Relaxed structures from a DFT study of AlFI2 adsorbed on Al/Co-terminated CoAl(110)

They can include metastable forms and reference structures, such as a clean host or a free molecule. Learned potentials proposed many of the starting structures, and made any amorphous part.

A slab (Al33Co32FI2), relaxed in rev-vdW-DF2 with the first 32 atoms held:
68
Lattice="9.8332 0 0 -3.2777 9.2708 0 0 0 22.5" pbc="T T F"
Al 0 0 6
Co 2.458 0 6
Al 4.917 0 6
Co 7.375 0 6
Co -0.819 2.318 6
Al 1.639 2.318 6
Co 4.097 2.318 6
Al 6.555 2.318 6
Al -1.639 4.635 6
Co 0.819 4.635 6
Al 3.278 4.635 6
Co 5.736 4.635 6
Co -2.458 6.953 6
Al 0 6.953 6
Co 2.458 6.953 6
Al 4.917 6.953 6
Co 0.819 1.159 8.007
Al 3.278 1.159 8.007
Co 5.736 1.159 8.007
Al 8.194 1.159 8.007
Al 0 3.477 8.007
Co 2.458 3.477 8.007
Al 4.917 3.477 8.007
Co 7.375 3.477 8.007
Co -0.819 5.794 8.007
Al 1.639 5.794 8.007
Co 4.097 5.794 8.007
Al 6.555 5.794 8.007
Al -1.639 8.112 8.007
Co 0.819 8.112 8.007
Al 3.278 8.112 8.007
Co 5.736 8.112 8.007
Co 2.439 0.009 10.012
Al 4.916 0 9.998
Co -0.804 2.302 10.012
Al 1.634 2.31 10.025
Co 4.081 2.326 9.996
Al 6.549 2.322 9.991
Al -1.639 4.635 9.997
Co 0.832 4.623 9.995
Al 3.278 4.636 10.044
Co 5.723 4.648 9.996
Al 0.006 6.949 9.991
Co 2.475 6.946 9.996
Al 4.922 6.96 10.024
Co 7.36 6.968 10.012
Co 4.116 9.262 10.012
Al 0 0 10.077
Co 5.735 1.187 11.911
Co 7.348 3.467 11.911
Co -0.793 5.803 11.911
Co 0.82 8.085 11.911
Co 2.422 3.426 11.988
Co 4.133 5.847 11.989
Al 3.356 1.102 12.076
Co 0.831 1.174 12.129
Al 8.138 1.198 12.081
Al -0.081 3.531 12.073
Al 4.916 3.478 12.096
Al 6.636 5.739 12.076
Al 1.639 5.794 12.098
Al -1.583 8.072 12.078
Co 5.724 8.095 12.129
Al 3.199 8.171 12.072
Al -3.271 9.265 13.973
I 1.786 2.542 14.304
I 4.758 6.739 14.307
F -3.259 9.261 15.637

A slab (Al33Co32FI2), relaxed in rev-vdW-DF2 with the first 32 atoms held:
68
Lattice="9.8332 0 0 -3.2777 9.2708 0 0 0 22.5" pbc="T T F"
Al 0 0 6
Co 2.458 0 6
Al 4.917 0 6
Co 7.375 0 6
Co -0.819 2.318 6
Al 1.639 2.318 6
Co 4.097 2.318 6
Al 6.555 2.318 6
Al -1.639 4.635 6
Co 0.819 4.635 6
Al 3.278 4.635 6
Co 5.736 4.635 6
Co -2.458 6.953 6
Al 0 6.953 6
Co 2.458 6.953 6
Al 4.917 6.953 6
Co 0.819 1.159 8.007
Al 3.278 1.159 8.007
Co 5.736 1.159 8.007
Al 8.194 1.159 8.007
Al 0 3.477 8.007
Co 2.458 3.477 8.007
Al 4.917 3.477 8.007
Co 7.375 3.477 8.007
Co -0.819 5.794 8.007
Al 1.639 5.794 8.007
Co 4.097 5.794 8.007
Al 6.555 5.794 8.007
Al -1.639 8.112 8.007
Co 0.819 8.112 8.007
Al 3.278 8.112 8.007
Co 5.736 8.112 8.007
Co 2.455 0.004 9.995
Al 4.908 0.011 10.027
Co -0.817 2.321 10.004
Al 1.634 2.311 10.001
Co 4.093 2.321 9.995
Al 6.566 2.313 10.011
Al -1.625 4.627 10.029
Co 0.831 4.629 9.998
Co 5.738 4.644 10.008
Al 3.276 4.656 10.029
Al 4.908 6.945 10.034
Al -0.009 6.957 9.996
Co 2.466 6.953 10.009
Co 7.359 6.955 9.997
Al -3.271 9.261 10.03
Co 4.097 9.261 10.006
Co 0.854 1.186 11.946
Co -0.808 5.832 11.925
Co 0.773 8.104 11.933
Al 8.269 1.107 12.047
Co 5.792 1.186 11.988
Co 7.386 3.413 12.005
Co 2.451 3.466 11.959
Al 4.898 3.482 11.977
Co 5.701 8.053 12.004
Al 3.303 1.168 12.128
Al 0.013 3.509 12.148
Al 6.634 5.738 12.057
Al 1.592 5.82 12.07
Co 4.096 5.795 12.128
Al -1.655 8.119 12.123
Al 3.193 8.153 12.069
Al 3.096 4.324 13.919
I 6.381 2.412 14.217
I 5.013 7.06 14.278
F 3.085 4.409 15.58
